Relaxed structures from a DFT study of these cases:
- the reaction O-H* + MoCl5 → O-MoCl4* + HCl at a full inhibitor layer of methanesulfonic acid (bound by MeSO3H + OH* → CH3SO3* + H2O; 3.4 per nm²), less one molecule per cell, on amorphous SiO2 with 4.1 OH per nm²
- MoCl5 adsorbed on a full inhibitor layer of methanesulfonic acid (bound by MeSO3H + OH* → CH3SO3* + H2O; 3.4 per nm²), less one molecule per cell, on amorphous SiO2 with 4.1 OH per nm²
- the reaction [CH3O3S]* + MoCl5 → Cl* + [CH3O3S]MoCl4 at a full inhibitor layer of methanesulfonic acid (bound by MeSO3H + OH* → CH3SO3* + H2O; 3.4 per nm²), less one molecule per cell, on amorphous SiO2 with 4.1 OH per nm²
- the reaction O-H* + MoCl5 → O-MoCl4* + HCl at a full inhibitor layer of methanesulfonic acid (bound by MeSO3H + OH* → CH3SO3* + H2O; 3.4 per nm²) on amorphous SiO2 with 4.1 OH per nm²
- the reaction [CH3O3S]* + MoCl5 → Cl* + [CH3O3S]MoCl4 at a full inhibitor layer of methanesulfonic acid (bound by MeSO3H + OH* → CH3SO3* + H2O; 3.4 per nm²) on amorphous SiO2 with 4.1 OH per nm²
- MoCl5 adsorbed on a full inhibitor layer of methanesulfonic acid (bound by MeSO3H + OH* → CH3SO3* + H2O; 3.4 per nm²) on amorphous SiO2 with 4.1 OH per nm²

They can include metastable forms and reference structures, such as a clean host or a free molecule. Learned potentials proposed many of the starting structures, and made any amorphous part.

A slab (C4Cl5H20MoO68S4Si29, net moment 1 μB), relaxed in r2SCAN+rVV10 with the first 34 atoms held:
131
Lattice="12.0481 0 0 -0.1842 12.0409 0 0 0 27.5" pbc="T T F"
H 6.495 8.504 6
H 1.397 2.37 6.221
H 5.891 4.253 6.189
H 11.44 11.547 6.235
O 0.269 11.591 6.618
O 0.771 2.226 6.933
O 8.161 3.645 7.092
H 10.633 4.226 7.212
Si 6.606 3.958 7.436
Si 6.571 8.685 7.449
Si 0.771 0.764 7.654
O 7.192 10.182 7.743
H 2.94 4.14 7.884
Si 9.444 3.98 8.027
O 5.941 2.668 8.148
O 7.549 7.546 8.092
O 5.076 8.57 8.086
O 2.237 0.405 8.21
O 6.488 5.182 8.481
O 9.145 0.083 8.704
O 11.695 0.874 8.784
O 9.067 5.368 8.81
O 3.884 10.753 8.875
O 9.703 2.679 8.951
Si 7.654 6.183 8.968
Si 7.948 10.878 9
Si 3.326 0.06 9.347
Si 10.2 1.178 9.301
Si 4.285 9.267 9.312
O 8.806 9.659 9.647
O 2.968 8.441 9.835
O 6.863 11.426 10.101
O 5.329 9.28 10.562
O 2.308 11.819 10.685
Si 3 4.295 9.331
O 3 5.891 9.463
O 4.471 1.164 9.656
Si 5.352 2.518 9.656
O 4.37 3.747 9.988
O 1.79 3.598 10.156
O 7.334 6.436 10.53
Si 2.85 7.023 10.573
O 6.536 2.646 10.766
O 10.324 1.096 10.905
Si 9.196 9.488 11.221
O 1.407 6.803 11.285
O 10.674 10.024 11.503
O 11.727 3.268 11.564
O 4.138 7.024 11.576
Si 1.297 3.304 11.676
O 9.022 7.969 11.741
Si 7.084 11.479 11.717
O 9.033 3.169 11.784
Si 10.449 2.356 11.928
Si 4.975 8.397 11.916
Si 7.585 2.45 11.978
Si 7.688 7.082 11.96
Si 2.007 0.286 12.14
O 7.9 0.873 12.069
O 8.167 10.362 12.093
O 1.977 1.925 12.217
O 0.309 11.835 12.306
O 6.413 7.937 12.498
O 1.688 4.579 12.641
Si 1.157 6.119 12.736
O 5.845 11.281 12.736
Si 11.434 10.627 12.798
O 3.996 9.216 12.893
O 7.993 5.946 13.073
O 2.769 11.575 13.216
O 11.678 6.155 13.317
O 0.282 9.378 13.303
O 10.743 1.798 13.407
O 7.015 2.842 13.456
O 1.917 7.16 13.745
H 5.268 5.85 13.841
O 10.379 11.243 13.893
Si 3.364 10.269 13.965
Si 1.145 8.491 14.341
Si 5.925 11.315 14.397
Si 10.223 0.694 14.451
Si 8.595 5.631 14.526
O 9.238 4.159 14.579
O 8.693 1.084 14.764
Si 7.306 1.898 14.757
O 6.13 0.821 14.851
C 4.912 5.85 14.869
Si 11.322 6.503 14.886
O 2.298 9.46 14.895
H 4.005 6.449 14.952
O 9.719 6.715 14.989
O 7.21 10.543 14.966
O 4.542 10.711 14.953
O 1.08 0.107 15.229
H 4.74 4.836 15.226
H 7.1 9.603 15.169
O 0.041 7.859 15.357
O 6.424 7.915 15.415
H 9.546 3.902 15.47
O 7.382 5.683 15.661
O 10.931 0.917 15.921
S 6.123 6.599 15.9
Cl 11.969 4.971 16.045
O 7.168 2.848 16.103
S 0.341 0.502 16.399
H 11.381 10.367 16.735
O 0.829 1.557 17.22
O 9.17 3.578 17.283
O 5.763 6.425 17.272
S 8.006 2.741 17.45
C 11.843 11.123 17.37
H 8.743 6.942 17.708
O 8.18 1.371 17.802
H 0.741 10.758 17.767
H 6.661 4.524 18.194
Cl 2.301 6.862 18.154
O 11.485 7.71 18.211
H 11.173 11.409 18.178
H 5.988 2.911 18.612
C 6.886 3.521 18.553
H 9.595 5.706 18.693
C 9.116 6.684 18.698
S 10.304 7.904 19.117
O 9.7 9.19 19.104
H 8.308 6.747 19.426
H 7.389 3.55 19.519
Cl 0.053 4.868 19.54
Mo 0.8 7.043 19.786
Cl 1.311 9.261 20.206
O 10.918 7.494 20.449
Cl 1.661 6.493 21.783

A slab (C3ClH17O65S3Si29), relaxed in r2SCAN+rVV10 with the first 34 atoms held:
118
Lattice="12.0481 0 0 -0.1842 12.0409 0 0 0 27.5" pbc="T T F"
H 6.495 8.504 6
H 1.397 2.37 6.221
H 5.891 4.253 6.189
H 11.44 11.547 6.235
O 0.269 11.591 6.618
O 0.771 2.226 6.933
O 8.161 3.645 7.092
H 10.633 4.226 7.212
Si 6.606 3.958 7.436
Si 6.571 8.685 7.449
Si 0.771 0.764 7.654
O 7.192 10.182 7.743
H 2.94 4.14 7.884
Si 9.444 3.98 8.027
O 5.941 2.668 8.148
O 7.549 7.546 8.092
O 5.076 8.57 8.086
O 2.237 0.405 8.21
O 6.488 5.182 8.481
O 9.145 0.083 8.704
O 11.695 0.874 8.784
O 9.067 5.368 8.81
O 3.884 10.753 8.875
O 9.703 2.679 8.951
Si 7.654 6.183 8.968
Si 7.948 10.878 9
Si 3.326 0.06 9.347
Si 10.2 1.178 9.301
Si 4.285 9.267 9.312
O 8.806 9.659 9.647
O 2.968 8.441 9.835
O 6.863 11.426 10.101
O 5.329 9.28 10.562
O 2.308 11.819 10.685
Si 2.999 4.295 9.331
O 2.992 5.891 9.467
O 4.47 1.165 9.656
Si 5.352 2.519 9.657
O 4.371 3.749 9.987
O 1.791 3.595 10.157
O 7.336 6.435 10.531
Si 2.849 7.024 10.576
O 6.534 2.646 10.769
O 10.327 1.097 10.905
Si 9.197 9.486 11.22
O 1.41 6.806 11.298
O 10.676 10.022 11.498
O 11.729 3.269 11.569
O 4.14 7.023 11.575
Si 1.3 3.304 11.678
O 9.025 7.968 11.74
Si 7.086 11.478 11.717
O 9.034 3.167 11.783
Si 10.45 2.356 11.928
Si 4.978 8.395 11.915
Si 7.586 2.451 11.979
Si 7.691 7.079 11.962
Si 2.01 0.286 12.14
O 7.899 0.873 12.071
O 8.172 10.365 12.093
O 1.977 1.923 12.219
O 0.314 11.828 12.309
O 6.416 7.939 12.494
O 1.697 4.577 12.644
Si 1.168 6.117 12.75
O 5.848 11.276 12.737
Si 11.436 10.62 12.793
O 3.996 9.213 12.894
O 7.998 5.945 13.073
O 2.775 11.577 13.213
O 11.696 6.144 13.343
O 0.278 9.368 13.303
O 10.743 1.792 13.405
O 7.022 2.843 13.459
O 1.925 7.162 13.757
H 5.275 5.851 13.863
O 10.385 11.236 13.893
Si 3.368 10.27 13.961
Si 1.147 8.491 14.346
Si 10.22 0.687 14.444
Si 5.929 11.314 14.397
Si 8.606 5.632 14.527
O 9.259 4.166 14.574
O 6.129 0.822 14.847
O 8.694 1.075 14.764
Si 7.309 1.896 14.758
C 4.924 5.888 14.893
Si 11.325 6.508 14.904
O 2.293 9.473 14.894
H 4.036 6.516 14.965
O 9.725 6.725 14.976
O 7.214 10.549 14.971
O 4.545 10.71 14.953
O 1.105 0.181 15.215
H 7.115 9.603 15.157
H 4.721 4.89 15.277
O 0.045 7.87 15.375
O 6.496 7.92 15.378
H 9.537 3.883 15.47
O 7.393 5.668 15.66
O 10.928 0.899 15.92
S 6.163 6.625 15.901
O 7.186 2.832 16.114
Cl -0.072 5.015 16.11
S 0.342 0.512 16.388
H 11.424 10.348 16.633
O 9.297 3.42 17.186
O 0.79 1.538 17.266
O 5.809 6.489 17.276
C -0.171 11.081 17.298
S 8.066 2.712 17.435
H 0.788 10.72 17.668
O 8.123 1.349 17.85
H 6.928 4.648 18.135
H 11.21 11.329 18.121
C 7.07 3.647 18.535
H 6.122 3.128 18.655
H 7.612 3.676 19.479

A slab (C4H20O68S4Si29), relaxed in r2SCAN+rVV10 with the first 34 atoms held:
125
Lattice="12.0481 0 0 -0.1842 12.0409 0 0 0 27.5" pbc="T T F"
H 6.495 8.504 6
H 1.397 2.37 6.221
H 5.891 4.253 6.189
H 11.44 11.547 6.235
O 0.269 11.591 6.618
O 0.771 2.226 6.933
O 8.161 3.645 7.092
H 10.633 4.226 7.212
Si 6.606 3.958 7.436
Si 6.571 8.685 7.449
Si 0.771 0.764 7.654
O 7.192 10.182 7.743
H 2.94 4.14 7.884
Si 9.444 3.98 8.027
O 5.941 2.668 8.148
O 7.549 7.546 8.092
O 5.076 8.57 8.086
O 2.237 0.405 8.21
O 6.488 5.182 8.481
O 9.145 0.083 8.704
O 11.695 0.874 8.784
O 9.067 5.368 8.81
O 3.884 10.753 8.875
O 9.703 2.679 8.951
Si 7.654 6.183 8.968
Si 7.948 10.878 9
Si 3.326 0.06 9.347
Si 10.2 1.178 9.301
Si 4.285 9.267 9.312
O 8.806 9.659 9.647
O 2.968 8.441 9.835
O 6.863 11.426 10.101
O 5.329 9.28 10.562
O 2.308 11.819 10.685
Si 3.005 4.3 9.33
O 3.003 5.895 9.466
O 4.469 1.166 9.66
Si 5.354 2.52 9.656
O 4.376 3.751 9.987
O 1.801 3.59 10.153
O 7.324 6.447 10.524
Si 2.842 7.023 10.581
O 6.542 2.646 10.762
O 10.344 1.107 10.906
Si 9.201 9.483 11.216
O 1.406 6.776 11.298
O 10.691 10.004 11.48
O 11.742 3.286 11.573
O 4.131 7.032 11.584
Si 1.314 3.315 11.678
O 9.017 7.969 11.741
Si 7.1 11.49 11.714
O 9.046 3.18 11.774
Si 10.463 2.373 11.924
Si 4.974 8.4 11.913
Si 7.599 2.463 11.968
Si 7.679 7.083 11.958
Si 2.01 0.282 12.142
O 7.921 0.885 12.06
O 8.179 10.369 12.087
O 1.967 1.918 12.221
O 0.321 11.816 12.362
O 6.41 7.945 12.503
O 1.735 4.572 12.645
O 5.864 11.309 12.74
Si 1.202 6.113 12.776
Si 11.423 10.597 12.795
O 4.009 9.255 12.872
O 7.979 5.933 13.049
O 0.242 9.354 13.342
O 2.758 11.607 13.258
O 10.755 1.814 13.41
O 7.035 2.862 13.447
O 11.743 6.08 13.403
O 1.941 7.217 13.717
O 10.31 11.237 13.818
Si 3.382 10.279 13.965
H 5.134 6.115 14.083
Si 10.208 0.681 14.406
Si 1.154 8.501 14.376
Si 5.941 11.351 14.399
Si 8.607 5.658 14.501
O 9.291 4.203 14.558
Si 7.313 1.926 14.75
O 8.695 1.101 14.756
O 6.126 0.86 14.853
Si 11.3 6.525 14.916
O 9.707 6.785 14.906
O 2.328 9.468 14.885
O 4.567 10.724 14.948
O 7.238 10.612 14.984
C 4.907 6.176 15.146
H 7.152 9.659 15.156
H 4.102 6.888 15.328
O 0.087 7.825 15.407
O 6.765 7.995 15.42
H 9.576 3.932 15.453
H 4.629 5.205 15.55
O 7.399 5.66 15.641
O 11.006 0.818 15.842
O 1.962 5.226 15.867
H 0.659 2.784 16.022
O 11.563 5.301 15.991
S 6.323 6.757 16.003
O 0.279 10.937 15.966
O 7.217 2.863 16.11
H 9.603 10.333 16.309
S 0.877 4.981 16.778
S 11.444 11.723 16.775
C 0.663 3.257 17.001
O 9.349 3.407 17.167
C 10.027 10.774 17.21
S 8.1 2.73 17.419
O 6.112 6.679 17.411
H 11.776 3.08 17.525
H 1.504 2.907 17.595
H 9.311 11.433 17.698
O 8.14 1.363 17.833
O 0.086 0.361 17.922
H 10.377 9.998 17.888
O 0.841 5.66 18.031
H 7.028 4.69 18.148
C 7.135 3.678 18.531
H 6.17 3.189 18.645
H 7.678 3.676 19.475
